Relaxed structures: amorphous Ti49Hf28Ta23 oxide

A learned potential made each cell by melting and quenching, and DFT then relaxed it at 0 K.

A cell of the glass, with its volume free (Hf9O70Ta8Ti16), relaxed in r2SCAN+rVV10:
103
Lattice="10.7712 0 0 0 10.7712 0 0 0 10.7712" pbc="T T T"
O 8.555 3.333 0.038
O 2.791 4.251 0.193
O 9.573 7.534 0.216
O 1.457 9.728 0.48
O 4.258 6.689 0.551
O 9.7 0.724 0.685
Hf 9.685 5.243 0.695
Hf 10.124 9.498 0.69
Ta 5.033 0.376 0.825
Hf 6.736 2.881 0.79
O 5.93 4.654 0.812
O 6.969 0.71 1.142
Ti 6.575 6.278 1.123
O 3.957 9.385 1.103
Ti 2.108 2.561 1.345
O 3.427 1.275 1.364
O 10.516 3.454 1.417
Hf 2.556 5.946 1.364
O 0.37 6.183 1.904
O 8.198 5.785 1.993
O 8.477 9.379 2.029
Ti 2.243 9.558 2.14
O 1.057 1.522 2.245
O 2.326 7.799 2.41
O 2.085 4.176 2.459
O 0.291 9.15 2.534
O 6.032 7.143 2.568
O 6.384 2.573 2.753
O 5.426 10.638 2.822
Ta 7.539 10.689 2.875
O 3.777 5.818 3.049
Ti 0.522 7.396 3.314
O 8.785 1.172 3.365
Hf 10.371 2.459 3.405
O 9.102 3.989 3.809
O 2.85 10.399 3.822
O 3.923 3.326 4.023
Ti 5.109 6.648 4.081
O 6.251 4.914 4.21
Hf 8.221 5.612 4.244
Ta 2.585 4.704 4.303
O 4.467 8.309 4.343
Ta 5.74 3.056 4.435
O 1.524 6.328 4.442
O 0.447 0.93 4.54
O 0.869 3.648 4.546
O 9.761 7.011 4.476
O 6.921 9.915 4.601
Ta 4.815 10.111 4.724
O 6.903 7.236 5.079
O 0.907 8.806 5.145
O 4.895 1.284 5.173
Ta 1.58 10.599 5.411
O 7.244 2.444 5.546
O 4.03 5.89 5.597
O 9.878 2.712 6.242
O 2.49 4.076 6.196
Ti 7.273 8.572 6.153
O 3.43 10.071 6.226
O 8.175 5.277 6.335
Hf 10.621 7.582 6.342
O 5.046 3.59 6.387
Ti 0.579 3.898 6.41
O 2.194 1.419 6.622
O 9.087 8.927 6.585
O 5.682 9.358 6.604
Ti 4.032 2.083 6.824
O 0.274 5.628 6.881
O 0.256 10.612 7.009
Ta 8.277 2.24 7.055
Ti 3.965 4.989 7.172
O 7.986 0.391 7.301
O 1.345 8.062 7.847
O 5.049 1.123 7.853
O 7.33 7.435 7.857
Ta 7.328 5.415 8.008
O 0.884 3.15 8.065
O 5.473 5.515 8.132
Hf 4.476 10.015 8.09
Ti 9.419 10.271 8.065
O 7.529 3.465 8.267
Hf 1.106 1.109 8.377
O 3.534 3.181 8.386
O 2.488 5.514 8.413
O 9.879 7.219 8.388
O 9.776 1.456 8.787
Ti 0.8 6.397 8.858
O 2.648 10.621 8.861
O 3.77 8.321 9.087
Ti 2.179 3.884 9.314
Ti 1.823 8.96 9.428
O 0.147 9.97 9.372
Ti 8.386 7.702 9.548
O 8.53 9.527 9.549
O 8.124 5.705 9.789
O 0.251 4.979 9.902
O 5.39 10.11 9.978
O 1.275 2.175 10.298
O 1.611 7.252 10.322
O 5.306 1.995 10.599
O 6.618 7.698 10.61
Ti 4.782 8.231 10.613
Ti 10.047 2.209 10.669

A cell of the glass, with its volume free (Hf9O70Ta8Ti16), relaxed in r2SCAN+rVV10:
103
Lattice="10.7615 0 0 0 10.7615 0 0 0 10.7615" pbc="T T T"
O 9.885 0.232 0.155
O 9.116 3.398 0.151
O 3.456 8.939 0.247
O 7.178 4.942 0.288
O 7.005 10.709 0.505
Ta 8.062 6.876 0.62
O 1.258 6.955 0.597
Ti 2.395 5.432 0.733
O 8.673 8.605 0.801
O 6.104 7.626 0.907
O 1.736 0.183 0.971
O 0.7 2.523 0.952
O 6.459 2.58 1.024
O 3.816 6.523 1.067
Ti 8.94 10.26 1.612
O 4.388 0.266 1.885
Ti 9.653 2.723 1.871
Ti 6.922 4.177 1.917
O 9.611 6.455 1.896
Ta 3.061 9.671 1.958
Hf 6.236 0.788 2.247
O 8.512 1.391 2.178
O 5.172 4.68 2.183
Ti 1.626 1.599 2.369
O 1.736 5.293 2.384
Ti 0.665 6.825 2.437
O 7.207 6.141 2.458
O 2.952 2.826 2.584
Hf 5.144 6.777 2.689
O 8.629 4.016 2.795
O 7.346 9.879 2.835
O 1.496 8.437 2.889
O 4.179 8.509 2.888
O 10.171 10.066 2.912
O 0.137 2.232 3.404
O 2.112 0.131 3.466
O 5.573 2.41 3.527
Ti 4.209 3.781 3.483
Ti 8.784 6.101 3.648
O 10.655 6.293 4.041
O 8.327 7.763 4.126
O 3.976 5.605 4.17
Ti 0.65 9.712 4.274
O 5.811 0.067 4.419
O 5.874 7.467 4.524
Ta 7.07 9.172 4.638
O 6.223 4.643 4.97
O 3.754 3.016 5.196
Ti 10.694 2.437 5.334
O 10.57 8.443 5.284
Ta 5.136 1.598 5.37
O 8.807 5.386 5.439
O 0.472 4.203 5.5
O 8.376 10.098 5.541
O 0.163 0.27 5.631
Ti 5.191 6.05 5.683
O 9.051 2.717 5.898
O 2.077 9.355 5.874
O 1.823 6.276 6.149
Hf 10.484 6.445 6.105
Hf 2.355 4.15 6.289
O 1.588 2.188 6.352
O 6.435 2.31 6.395
Hf 7.591 4.073 6.371
O 4 0.56 6.519
O 6.249 9.117 6.573
O 4.248 7.578 6.652
O 4.16 5.015 6.913
O 8.81 7.598 6.941
Hf 9.744 9.533 6.925
O 6.625 6.09 7.03
Hf 1.88 0.34 7.106
Ta 2.485 7.869 7.066
O 0.421 7.979 7.664
Ti 4.828 9.846 7.705
Ta 7.142 7.742 7.866
O 10.622 5.559 7.987
O 2.483 3.801 8.219
O 3.048 9.504 8.162
O 0.177 10.603 8.171
O 8.189 4.166 8.401
O 8.224 9.521 8.405
O 5.583 0.376 8.665
O 0.017 2.794 8.829
O 5.464 3.422 8.835
Ti 4.166 4.634 8.809
O 2.373 6.839 8.846
O 5.603 8.638 8.992
O 2.08 1.019 9.151
O 7.919 1.518 9.184
Ta 9.901 4.322 9.34
O 4.844 6.144 9.464
Ta 0.56 7 9.463
O 7.499 7.059 9.53
Ti 7.2 10.707 9.457
Hf 1.77 2.837 9.882
Hf 7.071 3.138 9.899
O 0.431 8.806 10.069
Ti 0.65 10.57 10.082
O 0.917 4.816 10.22
O 9.616 6.243 10.199
Ti 4.722 7.678 10.464
O 3.332 4.018 10.576

A cell of the glass, with its volume free (Hf9O65Ta6Ti16), relaxed in r2SCAN+rVV10:
96
Lattice="10.5661 0 0 0 10.5661 0 0 0 10.5661" pbc="T T T"
Hf 10.309 8.268 0.11
Ti 2.249 6.174 0.423
O 4.115 6.387 0.602
Ti 6.515 9.488 0.587
O 2.786 0.425 0.723
O 9.006 4.459 0.681
Hf 4.129 1.911 0.903
O 2.588 3.349 0.865
Ti 1.065 0.593 1.013
O 6.279 5.118 0.979
O 1.847 7.905 1.162
O 5.42 0.12 1.288
O 6.521 7.642 1.434
Ti 7.439 3.281 1.528
O 10.292 9.848 1.548
O 9.228 7.405 1.608
O 1.208 5.315 1.697
O 7.706 9.75 2.02
O 5.854 2.441 2.113
Hf 9.702 5.428 2.259
Ti 5.17 6.153 2.319
O 0.692 1.875 2.463
O 8.257 1.878 2.475
Ti 1.684 3.473 2.602
O 7.952 4.39 2.932
Ti 2.39 8.416 2.863
O 1.806 10.192 2.851
O 3.331 2.127 2.978
O 4.103 7.69 3.023
Ta 7.729 7.893 3.031
Hf 6.581 0.719 3.118
O 4.491 4.76 3.104
O 10.487 3.961 3.351
Ti 10.484 9.479 3.384
O 0.86 7.908 3.646
O 6.508 6.491 3.667
O 4.654 0.04 3.751
O 8.935 6.502 3.856
Hf 9.705 2.157 4.047
O 6.489 9.071 4.051
Ti 3.021 0.591 4.16
O 2.283 3.976 4.269
O 8.948 8.936 4.316
O 10.456 0.278 4.564
Hf 4.333 3.439 4.645
O 5.886 2.075 4.677
O 7.993 0.858 4.801
Ta 4.727 8.694 4.843
O 2.888 9.278 4.808
Hf 7.746 5.143 4.879
O 8.361 3.266 5.285
O 4.72 6.99 5.523
O 3.291 1.719 5.603
O 0.316 2.623 5.587
O 5.975 4.537 5.646
Ti 8.742 10.112 5.904
Ti 7.024 2.215 6.128
Ti 1.605 3.696 6.088
O 3.554 4.266 6.34
O 5.103 9.525 6.464
O 8.597 5.907 6.564
O 0.98 5.272 6.729
O 7.962 8.729 6.884
Hf 4.773 5.682 7.015
O 10.039 0.07 7.109
O 7.324 0.595 7.142
O 5.415 2.346 7.325
O 0.83 8.077 7.39
O 2.592 10.53 7.538
Ti 3.745 1.472 7.711
O 1.947 2.663 7.671
O 3.247 6.829 7.751
O 6.298 7.116 7.831
Ti 8.172 7.014 7.862
Ta 0.941 9.829 7.919
O 7.71 3.059 7.974
Ti 1.579 6.408 7.99
Hf 6.267 9.364 8.03
O 5.051 0.381 8.664
Ta 6.65 1.72 8.998
O 10.44 3.964 8.953
O 5.075 5.114 8.954
O 8.991 8.043 9.242
O 7.756 5.682 9.311
O 3.318 2.085 9.437
Ti 8.736 3.973 9.406
O 2.289 5.028 9.432
Ta 1.662 3.185 9.503
O 7.255 10.458 9.684
O 0.869 6.864 9.778
O 5.722 8.322 9.808
O 0.728 9.854 9.778
Ta 5.955 6.281 10.033
O 5.556 2.594 10.177
O 0.591 1.871 10.348
O 8.023 2.46 10.339

A cell of the glass, with its volume free (Hf9O68Ta8Ti15), relaxed in r2SCAN+rVV10:
100
Lattice="10.7365 0 0 0 10.7365 0 0 0 10.7365" pbc="T T T"
Ta 3.707 6.01 0.061
O 1.786 5.852 0.182
O 0.156 9.505 0.171
Ta 5.499 2.896 0.342
O 2.528 9.847 0.308
O 0.206 1.378 0.388
O 0.085 3.908 0.413
O 6.982 4.074 0.407
O 4.478 4.58 0.907
Hf 7.479 0.12 1.075
O 2.64 1.45 1.146
O 9.719 6.7 1.091
O 5.72 9.331 1.081
Ti 8.097 5.451 1.157
Ti 1.104 10.683 1.359
O 8.438 8.908 1.479
O 3.726 7.242 1.624
Ti 9.903 2.692 1.693
O 8.541 1.538 1.866
O 6.955 6.567 1.914
O 5.181 2.102 2.025
O 8.947 4.266 2.274
O 1.18 7.914 2.356
Hf 9.944 8.062 2.805
Hf 6.633 8.362 2.776
O 10.671 10.143 2.815
Ta 3.561 1.617 2.942
O 6.948 10.416 3.034
O 2.039 0.377 3.129
O 0.141 2.832 3.114
Ti 2.591 7.17 3.121
O 1.82 5.538 3.451
O 10.035 6.275 3.68
Ti 10.187 4.551 3.852
O 4.61 0.452 4.004
O 3.2 3.069 3.97
O 8.194 8.148 4.03
O 2.618 8.806 4.297
O 5.383 8.466 4.36
Ta 1.081 10.08 4.529
O 3.893 6.256 4.7
Hf 6.659 0.59 4.777
O 6.801 2.529 4.836
O 10.621 8.641 4.848
O 8.856 4.274 5.089
Hf 2.584 4.7 5.121
O 6.524 5.66 5.132
Ti 4.079 9.713 5.333
O 0.581 4.283 5.406
O 8.377 10.517 5.472
Ti 5.333 6.95 5.626
O 2.609 0.085 5.77
O 0.258 0.554 5.783
Ti 7 4.041 5.799
Hf 8.868 8.359 6.003
O 5.539 10.625 6.336
O 3.874 8.494 6.566
O 2.618 3.195 6.709
O 5.229 3.895 6.689
O 2.144 5.922 6.738
O 9.559 6.646 6.72
O 6.971 7.901 6.718
Hf 9.988 4.804 6.813
Ti 9.201 0.479 7.023
Hf 1.741 1.342 7.145
O 8.187 3.908 7.363
O 4.861 6.598 7.394
Ti 2.937 7.216 7.619
O 9.511 9.567 7.567
O 7.6 1.001 7.691
O 1.547 8.427 7.684
O 10.481 1.893 7.753
O 3.967 1.421 7.89
Ta 4.054 3.431 8.075
Hf 5.782 0.492 8.361
Ta 6.426 7.362 8.527
O 0.082 4.558 8.715
O 6.741 5.532 8.7
O 1.739 0.008 8.771
O 5.693 9.224 8.899
O 1.855 2.427 9.037
O 5.958 3.016 8.954
O 3.607 5.063 9.031
Ti 7.608 3.991 9.158
O 8.016 7.763 9.434
Ti 1.435 8.946 9.423
O 0.013 7.527 9.512
Ta 10.721 2.687 9.596
O 2.996 7.831 9.572
O 8.854 2.647 9.731
O 4.391 0.066 9.923
Ti 2.859 1.03 10.049
O 3.912 2.667 10.08
O 8.797 5.287 10.101
O 8.47 10.333 10.123
O 5.229 7.154 10.186
Ta 10.715 5.831 10.349
Ti 9.176 8.763 10.432
Ti 4.49 9.024 10.533
O 6.381 1.215 10.565

A cell of the glass, with its volume free (Hf9O70Ta8Ti16), relaxed in r2SCAN+rVV10:
103
Lattice="10.7261 0 0 0 10.7261 0 0 0 10.7261" pbc="T T T"
O 9.121 2.83 0.107
O 2.775 10.663 0.202
O 4.103 2.257 0.3
O 1.264 2.615 0.351
O 6.463 3.699 0.602
O 5.845 7.125 0.647
Ti 0.026 6.724 0.674
O 9.04 7.895 0.823
O 6.99 1.176 0.941
O 0.296 4.862 0.881
Ta 3.891 9.349 1.066
Ti 5.801 5.35 1.226
Ta 9.772 9.763 1.175
O 0.65 8.725 1.336
O 5.79 9.34 1.411
Ta 7.89 2.697 1.557
Ti 7.299 7.974 1.673
O 2.72 4.227 1.798
O 7.46 5.995 1.904
O 8.02 9.734 2.048
Ti 0.638 3.36 2.067
O 3.103 8.077 2.074
O 4.179 0.138 2.292
Hf 3.576 2.124 2.266
Ti 6.247 0.207 2.409
O 10.318 0.206 2.558
O 9.727 2.808 2.641
O 0.174 6.65 2.569
O 4.96 5.451 2.886
O 1.684 2.023 2.994
O 5.429 1.993 3.032
Ti 1.411 8.086 3.016
O 7.288 3.834 3.086
O 7.832 1.381 3.217
Ti 3.188 5.077 3.438
O 6.915 7.754 3.497
O 1.022 4.348 3.697
Hf 7.152 5.689 4.012
O 2.215 6.618 4
O 1.959 9.596 3.977
Ta 9.63 1.119 4.108
O 3.483 3.372 4.059
O 6.323 10.34 4.192
O 9 5.694 4.541
O 0.015 8.082 4.486
Hf 6.598 2.49 4.597
Hf 0.191 5.999 4.748
Ti 1.66 2.961 4.933
O 4.37 8.431 4.883
Ti 6.292 8.761 5.009
O 9.418 10.32 5.041
O 0.291 1.847 5.184
O 6.657 4.269 5.506
O 8.421 2.091 5.575
O 3.588 5.397 5.674
O 6.059 6.645 5.711
Ti 2.497 9.59 5.661
O 3.689 0.215 5.855
O 7.987 8.509 5.934
Ti 9.897 8.708 5.985
O 1.146 4.562 6.123
Ti 4.212 7.08 6.081
O 6.007 1.653 6.333
O 2.707 2.641 6.459
O 0.795 9.887 6.532
O 10.538 6.915 6.665
O 2.638 8.025 6.763
O 5.777 9.404 6.857
Ti 4.904 0.34 7.208
Ta 2.935 4.331 7.219
Hf 6.847 5.243 7.336
Ta 7.86 1.863 7.44
O 8.813 4.912 7.453
O 4.836 4.392 7.672
Ti 7.48 9.074 7.816
O 9.321 9.284 7.845
O 4.494 7.023 8.007
O 7.141 7.19 7.961
O 7.244 0.266 8.092
Ti 10.356 5.592 8.061
O 9.602 1.62 8.207
O 7.034 3.228 8.387
O 2.067 5.697 8.39
Hf 0.162 10.399 8.418
O 3.492 10.468 8.393
O 4.839 1.68 8.686
O 1.293 1.313 8.879
Hf 2.546 7.665 8.863
O 0.331 3.997 9.014
O 2.998 3.363 9.056
O 1.137 8.927 9.178
O 6.388 5.444 9.427
Ta 5.781 7.308 9.425
Ta 3.101 1.233 9.557
Hf 5.217 3.541 9.559
O 10.072 6.449 9.565
O 6.77 8.912 9.578
Ti 10.557 2.468 9.729
O 4.057 8.342 10.085
O 9.987 0.024 10.351
Hf 2.144 4.647 10.499
O 4.237 5.075 10.664
O 1.791 6.681 10.673

A cell of the glass, with its volume free (Hf9O65Ta6Ti16), relaxed in r2SCAN+rVV10:
96
Lattice="10.5612 0 0 0 10.5612 0 0 0 10.5612" pbc="T T T"
O 2.738 1.763 0.011
O 3.041 8.12 0.053
Ta 1.185 8.219 0.068
O 9.715 8.947 0.174
O 10.531 1.88 0.336
Hf 5.155 5.569 0.337
O 4.788 3.124 0.537
Hf 6.869 2.738 0.642
O 6.876 4.768 0.904
O 8.963 6.625 1.141
O 1.411 10.074 1.065
O 3.382 5.31 1.308
O 5.714 7.343 1.258
Hf 4.132 1.015 1.408
O 9.763 4.393 1.44
O 7.606 9.393 1.39
O 4.861 9.601 1.83
O 0.717 7.841 1.901
Ti 9.178 8.416 1.949
O 5.991 1.467 1.991
O 8.239 2.287 2.267
Ti 9.977 2.801 2.431
O 2.844 0.338 2.844
O 3.453 2.655 2.777
Ti 2.978 4.475 2.817
Ta 6.168 8.538 2.822
O 0.379 1.323 2.904
Ti 1.23 9.543 2.906
Hf 8.611 5.54 2.991
O 7.842 7.537 3.151
O 9.965 9.489 3.163
O 1.33 3.583 3.35
Ti 7.025 1.321 3.561
O 6.993 4.765 3.623
O 6.715 10.129 3.817
Ta 2.013 1.758 3.875
O 9.573 3.912 3.914
O 4.34 4.991 3.938
O 2.429 8.359 3.931
O 5.019 7.663 4.029
O 2.019 5.771 4.12
O 5.684 2.265 4.558
Ti 3.587 6.672 4.699
O 1.417 10.511 4.659
O 8.281 1.796 4.813
O 9.57 6.226 4.766
Hf 0.52 4.732 5.087
Hf 5.89 4.423 5.178
O 4.348 10.326 5.434
O 3.093 2.062 5.514
O 0.578 2.506 5.642
Ta 2.747 9.402 5.57
Ti 9.472 1.741 6.091
Ta 4.999 1.443 6.233
O 4.754 5.882 6.213
O 2.999 7.562 6.235
O 9.744 0.023 6.28
O 7.426 5.058 6.41
O 1.989 4.264 6.568
O 7.31 7.974 6.64
Hf 8.835 6.607 6.697
O 5.726 3.187 6.824
O 6.42 0.412 6.895
O 10.534 5.436 6.996
O 1.811 9.963 7.038
Ti 2.124 2.475 7.222
O 9.993 8.106 7.473
Ti 6.404 9.218 7.499
O 8.71 2.638 7.577
Ti 0.039 9.74 7.676
O 3.819 1.609 7.8
Ti 4.221 6.816 7.765
O 4.694 8.708 7.758
Hf 7.142 3.995 8.174
Ti 1.381 5.047 8.277
O 0.796 1.645 8.366
O 2.663 6.329 8.491
O 2.661 3.6 8.693
O 8.31 5.79 8.723
O 9.368 0.154 8.839
O 5.2 4.61 8.994
O 6.216 2.389 9.199
Ti 9.507 2.079 9.322
Ti 4.384 2.827 9.32
O 6.855 9.182 9.313
O 1.171 9.626 9.29
O 0.134 4.139 9.365
O 5.171 6.98 9.395
O 8.38 3.572 9.896
O 0.399 6.56 9.867
O 4.661 0.208 10.185
Ti 1.31 0.812 10.223
Ti 8.247 9.986 10.246
Ta 9.437 5.362 10.275
Hf 4.935 8.823 10.431
O 8.074 1.211 10.471
